Relaxed structures from a DFT study of aniline adsorbed on bare Pd(111)

They can include metastable forms and reference structures, such as a clean host or a free molecule. Learned potentials proposed many of the starting structures, and made any amorphous part.

A slab (C6H7NPd64), relaxed in r2SCAN+rVV10 with the first 32 atoms held:
78
Lattice="11.0037 0 0 -5.5019 9.5295 0 0 0 28" pbc="T T F"
Pd 0 1.589 5
Pd 2.751 1.589 5
Pd 5.503 1.589 5
Pd 8.254 1.589 5
Pd -1.375 3.971 5
Pd 1.375 3.971 5
Pd 4.127 3.971 5
Pd 6.878 3.971 5
Pd -2.751 6.354 5
Pd 0 6.354 5
Pd 2.751 6.354 5
Pd 5.503 6.354 5
Pd -4.127 8.736 5
Pd -1.375 8.736 5
Pd 1.375 8.736 5
Pd 4.127 8.736 5
Pd 1.375 0.794 7.246
Pd 4.127 0.794 7.246
Pd 6.878 0.794 7.246
Pd 9.629 0.794 7.246
Pd 0 3.177 7.246
Pd 2.751 3.177 7.246
Pd 5.503 3.177 7.246
Pd 8.254 3.177 7.246
Pd -1.375 5.559 7.246
Pd 1.375 5.559 7.246
Pd 4.127 5.559 7.246
Pd 6.878 5.559 7.246
Pd -2.751 7.942 7.246
Pd 0 7.942 7.246
Pd 2.751 7.942 7.246
Pd 5.503 7.942 7.246
Pd -0.002 0.005 9.469
Pd 2.755 0.01 9.46
Pd 5.524 0.001 9.461
Pd -1.369 2.396 9.486
Pd 1.374 2.39 9.475
Pd 4.132 2.385 9.472
Pd 6.886 2.396 9.492
Pd -0.01 4.77 9.518
Pd 2.752 4.765 9.477
Pd 5.518 4.765 9.525
Pd 8.247 4.769 9.494
Pd -4.122 7.148 9.495
Pd -1.368 7.146 9.472
Pd 1.378 7.128 9.511
Pd 4.161 7.124 9.529
Pd 2.766 9.516 9.467
Pd 8.264 1.529 11.711
Pd 0.001 1.59 11.736
Pd 2.743 1.607 11.734
Pd 5.486 1.557 11.725
Pd 1.372 3.972 11.739
Pd 4.083 3.965 11.73
Pd -2.725 6.43 11.729
Pd 1.408 8.739 11.742
Pd -4.132 8.795 11.711
Pd -1.357 8.797 11.687
Pd -1.414 3.94 11.787
Pd 6.816 3.893 11.817
Pd 0.037 6.395 11.802
Pd 2.785 6.351 11.763
Pd 4.147 8.724 11.751
Pd 5.56 6.355 11.916
C -2.071 4.342 13.786
C -2.013 5.788 13.795
C -3.192 6.589 13.84
C 7.62 3.742 13.87
C 6.439 4.531 13.9
C 6.497 5.974 13.862
N -0.726 6.369 13.919
H -3.107 7.633 14.128
H 7.563 2.7 14.168
H 5.508 4.068 14.21
H -0.725 7.339 14.214
H -1.244 3.807 14.256
H -0.063 5.806 14.439
H 5.699 6.528 14.357

A slab (C6H7NPd64), relaxed in r2SCAN+rVV10 with the first 32 atoms held:
78
Lattice="11.0037 0 0 -5.5019 9.5295 0 0 0 28" pbc="T T F"
Pd 0 1.589 5
Pd 2.751 1.589 5
Pd 5.503 1.589 5
Pd 8.254 1.589 5
Pd -1.375 3.971 5
Pd 1.375 3.971 5
Pd 4.127 3.971 5
Pd 6.878 3.971 5
Pd -2.751 6.354 5
Pd 0 6.354 5
Pd 2.751 6.354 5
Pd 5.503 6.354 5
Pd -4.127 8.736 5
Pd -1.375 8.736 5
Pd 1.375 8.736 5
Pd 4.127 8.736 5
Pd 1.375 0.794 7.246
Pd 4.127 0.794 7.246
Pd 6.878 0.794 7.246
Pd 9.629 0.794 7.246
Pd 0 3.177 7.246
Pd 2.751 3.177 7.246
Pd 5.503 3.177 7.246
Pd 8.254 3.177 7.246
Pd -1.375 5.559 7.246
Pd 1.375 5.559 7.246
Pd 4.127 5.559 7.246
Pd 6.878 5.559 7.246
Pd -2.751 7.942 7.246
Pd 0 7.942 7.246
Pd 2.751 7.942 7.246
Pd 5.503 7.942 7.246
Pd 2.75 0.005 9.462
Pd 1.375 2.387 9.47
Pd 4.128 2.388 9.47
Pd 6.896 2.36 9.507
Pd 9.613 2.359 9.506
Pd -0.001 4.751 9.469
Pd 2.754 4.795 9.522
Pd 5.509 4.752 9.475
Pd 8.256 4.751 9.477
Pd -4.122 7.138 9.472
Pd -1.377 7.141 9.466
Pd 4.131 7.149 9.51
Pd 1.384 7.152 9.512
Pd 0.007 9.52 9.489
Pd 2.761 9.512 9.504
Pd 5.501 9.519 9.485
Pd 0.042 1.593 11.716
Pd 2.754 1.581 11.738
Pd 5.463 1.597 11.722
Pd -1.375 3.936 11.738
Pd 6.888 3.938 11.743
Pd 1.382 3.954 11.74
Pd 4.135 3.954 11.746
Pd -2.744 6.319 11.733
Pd -0.034 6.298 11.702
Pd 5.549 6.293 11.727
Pd -4.079 8.714 11.726
Pd -1.414 8.72 11.723
Pd 1.294 8.716 11.792
Pd 4.217 8.694 11.796
Pd 8.248 1.522 11.861
Pd 2.757 6.345 11.867
C 8.199 0.618 13.832
C 2.797 7.215 13.85
C 4.001 8.021 13.864
C 1.486 9.354 13.869
C 3.956 9.442 13.864
C 1.537 7.926 13.975
H 10.348 0.464 14.146
H 4.926 7.528 14.146
H 6.074 0.317 14.187
H 8.159 1.607 14.291
H 0.44 6.24 14.258
H -0.453 7.668 14.306
H 2.851 6.249 14.354
N 0.451 7.236 14.452

A slab (C6H7NPd64), relaxed in rev-vdW-DF2 with the first 32 atoms held:
78
Lattice="11.0752 0 0 -5.5376 9.5914 0 0 0 28.182" pbc="T T F"
Pd 0 1.599 5.033
Pd 2.769 1.599 5.033
Pd 5.539 1.599 5.033
Pd 8.308 1.599 5.033
Pd -1.384 3.997 5.033
Pd 1.384 3.997 5.033
Pd 4.154 3.997 5.033
Pd 6.923 3.997 5.033
Pd -2.769 6.395 5.033
Pd 0 6.395 5.033
Pd 2.769 6.395 5.033
Pd 5.539 6.395 5.033
Pd -4.154 8.793 5.033
Pd -1.384 8.793 5.033
Pd 1.384 8.793 5.033
Pd 4.154 8.793 5.033
Pd 1.384 0.799 7.293
Pd 4.154 0.799 7.293
Pd 6.923 0.799 7.293
Pd 9.692 0.799 7.293
Pd 0 3.198 7.293
Pd 2.769 3.198 7.293
Pd 5.539 3.198 7.293
Pd 8.308 3.198 7.293
Pd -1.384 5.595 7.293
Pd 1.384 5.595 7.293
Pd 4.154 5.595 7.293
Pd 6.923 5.595 7.293
Pd -2.769 7.994 7.293
Pd 0 7.994 7.293
Pd 2.769 7.994 7.293
Pd 5.539 7.994 7.293
Pd 2.766 0.008 9.522
Pd 1.383 2.405 9.531
Pd 4.152 2.406 9.53
Pd -0.003 4.783 9.528
Pd 5.541 4.786 9.535
Pd 8.306 4.785 9.539
Pd -1.389 7.19 9.525
Pd 6.923 7.188 9.531
Pd 0.005 9.585 9.549
Pd 5.534 9.584 9.544
Pd 6.937 2.379 9.566
Pd 9.673 2.378 9.564
Pd 2.769 4.829 9.581
Pd 1.39 7.201 9.571
Pd 4.155 7.199 9.569
Pd 2.776 9.577 9.563
Pd 0.037 1.61 11.786
Pd 2.767 1.598 11.81
Pd 5.495 1.613 11.791
Pd -1.388 3.969 11.81
Pd 1.386 3.989 11.812
Pd 4.156 3.989 11.818
Pd 6.928 3.969 11.815
Pd -0.037 6.348 11.77
Pd 5.58 6.342 11.794
Pd -2.766 6.368 11.806
Pd -4.111 8.777 11.795
Pd -1.425 8.782 11.794
Pd 8.297 1.536 11.93
Pd 2.771 6.399 11.937
Pd 1.301 8.781 11.867
Pd 4.238 8.76 11.872
C 8.25 0.621 13.921
C 2.818 7.271 13.941
C 4.023 8.081 13.953
C 1.5 9.415 13.957
C 3.976 9.507 13.952
C 1.552 7.982 14.07
H 10.409 0.473 14.24
H 4.955 7.586 14.24
H 6.118 0.32 14.283
H 8.208 1.616 14.383
H 0.454 6.283 14.37
H 2.877 6.298 14.447
H -0.448 7.724 14.422
N 0.467 7.29 14.554

A slab (C6H7NPd64), relaxed in vdW-DF2 with the first 32 atoms held:
78
Lattice="11.5682 0 0 -5.7841 10.0183 0 0 0 29.4364" pbc="T T F"
Pd 0 1.671 5.257
Pd 2.892 1.671 5.257
Pd 5.785 1.671 5.257
Pd 8.677 1.671 5.257
Pd -1.446 4.175 5.257
Pd 1.445 4.175 5.257
Pd 4.339 4.175 5.257
Pd 7.231 4.175 5.257
Pd -2.892 6.68 5.257
Pd 0 6.68 5.257
Pd 2.892 6.68 5.257
Pd 5.785 6.68 5.257
Pd -4.339 9.184 5.257
Pd -1.446 9.184 5.257
Pd 1.445 9.184 5.257
Pd 4.339 9.184 5.257
Pd 1.445 0.835 7.618
Pd 4.339 0.835 7.618
Pd 7.231 0.835 7.618
Pd 10.123 0.835 7.618
Pd 0 3.34 7.618
Pd 2.892 3.34 7.618
Pd 5.785 3.34 7.618
Pd 8.677 3.34 7.618
Pd -1.446 5.844 7.618
Pd 1.445 5.844 7.618
Pd 4.339 5.844 7.618
Pd 7.231 5.844 7.618
Pd -2.892 8.349 7.618
Pd 0 8.349 7.618
Pd 2.892 8.349 7.618
Pd 5.785 8.349 7.618
Pd 2.889 0.002 9.957
Pd -1.446 2.504 9.958
Pd 1.447 2.501 9.956
Pd 4.335 2.503 9.957
Pd 7.228 2.504 9.957
Pd 0 5.005 9.955
Pd 2.892 5.015 9.962
Pd 5.781 5.009 9.959
Pd 8.674 5.009 9.964
Pd -4.339 7.515 9.959
Pd -1.451 7.516 9.956
Pd 1.449 7.516 9.97
Pd 4.336 7.523 9.978
Pd 0.004 10.016 9.966
Pd 2.898 10.011 9.98
Pd 5.774 10.012 9.98
Pd 0.017 1.681 12.327
Pd 2.898 1.663 12.338
Pd 5.777 1.678 12.331
Pd 8.678 1.692 12.311
Pd -1.442 4.171 12.337
Pd 1.447 4.155 12.33
Pd 4.348 4.153 12.331
Pd 7.237 4.173 12.336
Pd 2.897 6.637 12.334
Pd -2.887 6.673 12.34
Pd -0.016 6.659 12.302
Pd 5.807 6.66 12.315
Pd -4.315 9.181 12.332
Pd -1.454 9.179 12.334
Pd 1.42 9.197 12.342
Pd 4.362 9.193 12.404
H 8.652 0.854 15.148
C 4.141 9.122 15.081
H 5.065 9.684 15.114
C 2.971 6.981 15.249
H 5.108 7.187 15.165
C 4.16 7.712 15.161
C 1.7 9.072 15.239
C 2.898 9.789 15.151
H 3.002 5.902 15.345
H 0.556 5.955 15.275
H -0.322 7.403 15.267
C 1.721 7.653 15.315
H 0.757 9.597 15.332
N 0.549 6.942 15.501
